Relaxed structures from a DFT study of SiF2I adsorbed on Ru/Si-terminated CsCl-type RuSi(110)

They can include metastable forms and reference structures, such as a clean host or a free molecule. Learned potentials proposed many of the starting structures, and made any amorphous part.

A slab (F2IRu32Si33), relaxed in rev-vdW-DF2 with the first 32 atoms held:
68
Lattice="10.1525 0 0 -3.3842 9.5719 0 0 0 22.5" pbc="T T F"
Ru 0.846 1.196 6
Si 3.384 1.196 6
Ru 5.922 1.196 6
Si 8.46 1.196 6
Si 0 3.59 6
Ru 2.538 3.59 6
Si 5.076 3.59 6
Ru 7.614 3.59 6
Ru -0.846 5.982 6
Si 1.692 5.982 6
Ru 4.23 5.982 6
Si 6.768 5.982 6
Si -1.692 8.375 6
Ru 0.846 8.375 6
Si 3.384 8.375 6
Ru 5.922 8.375 6
Si 0 0 8.072
Ru 2.538 0 8.072
Si 5.076 0 8.072
Ru 7.614 0 8.072
Ru -0.846 2.393 8.072
Si 1.692 2.393 8.072
Ru 4.23 2.393 8.072
Si 6.768 2.393 8.072
Si -1.692 4.786 8.072
Ru 0.846 4.786 8.072
Si 3.384 4.786 8.072
Ru 5.922 4.786 8.072
Ru -2.538 7.179 8.072
Si 0 7.179 8.072
Ru 2.538 7.179 8.072
Si 5.076 7.179 8.072
Ru 0.849 1.196 10.087
Ru 5.95 1.177 10.118
Ru 2.538 3.595 10.085
Ru 7.613 3.592 10.087
Ru -0.841 5.984 10.085
Ru 4.205 6.003 10.118
Ru 0.874 8.358 10.118
Ru 5.896 8.395 10.118
Si 3.379 1.196 10.182
Si 8.477 1.221 10.165
Si -0.002 3.587 10.171
Si 5.076 3.588 10.182
Si 1.682 5.968 10.195
Si 6.77 5.977 10.182
Si -1.693 8.375 10.182
Si 3.373 8.359 10.215
Ru 4.217 2.404 12.122
Ru 9.305 2.391 12.116
Ru 0.828 4.759 12.121
Ru 5.921 4.774 12.126
Ru -2.524 7.17 12.122
Ru -0.857 9.567 12.127
Si 5.056 0.038 12.235
Ru 7.615 0 12.237
Si 3.383 4.771 12.241
Si -0.014 7.173 12.241
Ru 2.526 7.164 12.224
Si 5.119 7.173 12.235
Si 1.691 2.377 12.28
Si 6.753 2.384 12.267
Si 8.446 4.78 12.281
Si 6.765 9.554 12.266
Si 4.131 9.416 14.566
I 2.617 7.284 15.018
F 6.753 0.936 15.47
F 5.42 9.05 15.457

A slab (F2IRu32Si33), relaxed in rev-vdW-DF2 with the first 32 atoms held:
68
Lattice="10.1525 0 0 -3.3842 9.5719 0 0 0 22.5" pbc="T T F"
Ru 0.846 1.196 6
Si 3.384 1.196 6
Ru 5.922 1.196 6
Si 8.46 1.196 6
Si 0 3.59 6
Ru 2.538 3.59 6
Si 5.076 3.59 6
Ru 7.614 3.59 6
Ru -0.846 5.982 6
Si 1.692 5.982 6
Ru 4.23 5.982 6
Si 6.768 5.982 6
Si -1.692 8.375 6
Ru 0.846 8.375 6
Si 3.384 8.375 6
Ru 5.922 8.375 6
Si 0 0 8.072
Ru 2.538 0 8.072
Si 5.076 0 8.072
Ru 7.614 0 8.072
Ru -0.846 2.393 8.072
Si 1.692 2.393 8.072
Ru 4.23 2.393 8.072
Si 6.768 2.393 8.072
Si -1.692 4.786 8.072
Ru 0.846 4.786 8.072
Si 3.384 4.786 8.072
Ru 5.922 4.786 8.072
Ru -2.538 7.179 8.072
Si 0 7.179 8.072
Ru 2.538 7.179 8.072
Si 5.076 7.179 8.072
Ru 0.848 1.193 10.1
Ru 5.923 1.196 10.078
Ru 2.485 3.627 10.124
Ru 7.612 3.588 10.086
Ru -0.841 5.979 10.124
Ru 4.234 5.982 10.1
Ru 5.967 8.344 10.12
Ru 0.846 8.378 10.086
Si 3.384 1.204 10.178
Si 8.459 1.189 10.18
Si -0.014 3.562 10.185
Si 5.069 3.587 10.178
Si 1.714 6.005 10.185
Si 6.757 5.971 10.202
Si -1.685 8.39 10.202
Si 3.391 8.38 10.18
Ru 2.566 0.027 12.133
Ru 4.221 2.4 12.114
Ru 9.291 2.372 12.13
Si 8.43 4.746 12.147
Ru 5.906 4.751 12.133
Si 0.028 7.221 12.148
Ru 2.554 7.201 12.13
Ru 4.233 9.571 12.114
Ru 0.808 4.813 12.249
Ru -2.522 7.168 12.212
Si 5.108 0.049 12.319
Si 6.733 2.348 12.32
Si 1.693 2.423 12.291
Si 3.356 4.775 12.291
Si 5.082 7.181 12.267
Si 6.768 9.567 12.266
Si 0.312 5.164 14.503
I -1.925 6.749 14.897
F -0.16 3.951 15.449
F 1.299 6.012 15.449
